Relaxed surfaces of Ti3N (R-3c)

Miller indices refer to the conventional cell with roughly a = 5.1 Å, c = 14.5 Å. A slab's termination, or an adsorbate's site, needn't be the most stable one. Unless it was free, the lattice is the bulk crystal's, which may come from another functional.

A (0001) slab (8 N and 24 Ti atoms), relaxed in r2SCAN:
32
Lattice="5.1305 0 0 0 8.8863 0 0 0 24.3581" pbc="T T F"
N 0.017 8.882 7.629
Ti 3.483 0.056 8.547
Ti 0.901 1.443 8.48
Ti 0.776 7.379 8.505
Ti 0.8 4.51 8.582
Ti 3.453 2.926 8.674
Ti 3.453 5.912 8.675
N 2.549 1.47 9.769
N 0 5.933 9.799
Ti 1.653 2.909 10.942
Ti 1.679 5.983 10.948
Ti 1.775 0.004 10.964
Ti 4.241 1.535 10.974
Ti 4.334 4.431 10.965
Ti 4.245 7.356 10.97
N 5.128 2.969 12.181
N 2.568 7.398 12.177
Ti 0.79 1.477 13.395
Ti 3.451 3.012 13.388
Ti 0.887 4.385 13.41
Ti 3.362 5.937 13.393
Ti 0.912 7.458 13.417
Ti 3.455 8.832 13.384
N 0.016 0.011 14.589
N 2.566 4.434 14.559
Ti 4.243 4.455 15.683
Ti 4.243 7.441 15.684
Ti 4.212 1.425 15.811
Ti 1.765 5.857 15.776
Ti 1.664 0.038 15.878
Ti 1.789 2.988 15.853
N 2.548 1.486 16.73

A (0001) slab with CO added as an adsorbate (1 C, 16 N, 1 O and 48 Ti atoms), relaxed in r2SCAN with the first 34 atoms held:
66
Lattice="5.1305 8.8863 0 -5.1305 8.8863 0 0 0 24.3581" pbc="T T F"
N -5.113 8.882 6.379
N 0.017 8.882 6.379
Ti -4.23 10.329 7.23
Ti 0.901 10.329 7.23
Ti 0.8 4.51 7.332
Ti 0.776 7.379 7.255
Ti -1.647 8.942 7.297
Ti 3.483 8.942 7.297
Ti 0.8 13.397 7.332
Ti 0.776 16.265 7.255
Ti -1.678 2.926 7.424
Ti -1.678 5.912 7.425
Ti -1.678 11.813 7.424
Ti -1.678 14.798 7.425
N 0 5.933 8.549
N -2.581 10.356 8.519
N 2.549 10.356 8.519
N 0 14.819 8.549
Ti 1.653 2.909 9.692
Ti -0.797 4.431 9.715
Ti -3.452 5.983 9.698
Ti 1.679 5.983 9.698
Ti -0.886 7.356 9.72
Ti 4.245 7.356 9.72
Ti -3.355 8.891 9.714
Ti 1.775 8.891 9.714
Ti -0.89 10.421 9.724
Ti 4.241 10.421 9.724
Ti 1.653 11.795 9.692
Ti -0.797 13.317 9.715
N -0.003 2.969 10.931
N -2.563 7.398 10.927
N 2.568 7.398 10.927
N -0.003 11.856 10.931
Ti 0.789 1.485 12.128
Ti -1.692 3.01 12.128
Ti 0.894 4.389 12.132
Ti -1.771 5.924 12.129
Ti 3.365 5.941 12.147
Ti 3.456 8.826 12.141
Ti 0.873 13.269 12.149
Ti -4.218 7.467 12.158
Ti 0.911 7.487 12.158
Ti -1.668 8.802 12.178
Ti 0.777 10.366 12.154
Ti -1.69 11.891 12.153
N 2.541 4.412 13.323
N -5.102 8.915 13.329
N 2.554 13.311 13.3
N 0.002 8.888 13.371
Ti -3.345 5.916 14.449
Ti -0.88 13.367 14.415
Ti -0.91 4.451 14.483
Ti 1.813 5.926 14.499
Ti -0.906 10.346 14.544
Ti 4.231 10.319 14.547
Ti -0.786 16.337 14.464
Ti -0.737 7.318 14.564
Ti -3.449 8.993 14.603
Ti 1.71 8.956 14.591
Ti 1.744 11.879 14.596
Ti 1.722 3.101 14.782
N -2.574 10.444 15.481
N 2.575 10.412 15.466
C 0.057 5.875 15.633
O 0.734 4.672 15.786

A (0001) slab with CO added as an adsorbate (1 C, 16 N, 1 O and 48 Ti atoms), relaxed in r2SCAN with the first 34 atoms held:
66
Lattice="5.1305 8.8863 0 -5.1305 8.8863 0 0 0 24.3581" pbc="T T F"
N -5.113 8.882 6.379
N 0.017 8.882 6.379
Ti -4.23 10.329 7.23
Ti 0.901 10.329 7.23
Ti 0.8 4.51 7.332
Ti 0.776 7.379 7.255
Ti -1.647 8.942 7.297
Ti 3.483 8.942 7.297
Ti 0.8 13.397 7.332
Ti 0.776 16.265 7.255
Ti -1.678 2.926 7.424
Ti -1.678 5.912 7.425
Ti -1.678 11.813 7.424
Ti -1.678 14.798 7.425
N 0 5.933 8.549
N -2.581 10.356 8.519
N 2.549 10.356 8.519
N 0 14.819 8.549
Ti 1.653 2.909 9.692
Ti -0.797 4.431 9.715
Ti -3.452 5.983 9.698
Ti 1.679 5.983 9.698
Ti -0.886 7.356 9.72
Ti 4.245 7.356 9.72
Ti -3.355 8.891 9.714
Ti 1.775 8.891 9.714
Ti -0.89 10.421 9.724
Ti 4.241 10.421 9.724
Ti 1.653 11.795 9.692
Ti -0.797 13.317 9.715
N -0.003 2.969 10.931
N -2.563 7.398 10.927
N 2.568 7.398 10.927
N -0.003 11.856 10.931
Ti 0.791 1.484 12.125
Ti 3.363 5.915 12.116
Ti 0.913 7.444 12.139
Ti -4.228 7.456 12.149
Ti -1.655 8.825 12.131
Ti 3.455 8.823 12.126
Ti 0.802 10.361 12.145
Ti -1.688 11.877 12.122
Ti -1.673 3.033 12.154
Ti 0.874 4.395 12.179
Ti -1.8 5.948 12.191
Ti 0.892 13.261 12.153
N 2.559 4.431 13.32
N -5.114 8.895 13.299
N 0.041 8.875 13.344
N 2.54 13.343 13.35
Ti -0.853 7.416 14.43
Ti -0.891 13.23 14.441
Ti -0.942 4.469 14.49
Ti -3.424 8.909 14.524
Ti 4.245 10.301 14.535
Ti -0.796 16.331 14.465
Ti 1.709 8.873 14.572
Ti -0.897 10.281 14.599
Ti -3.378 11.815 14.56
Ti 1.812 11.815 14.58
Ti 1.575 14.684 14.624
Ti 1.884 5.833 14.678
N -2.57 10.344 15.455
N 2.569 10.317 15.457
C -1.549 14.772 15.669
O -0.174 14.761 15.739
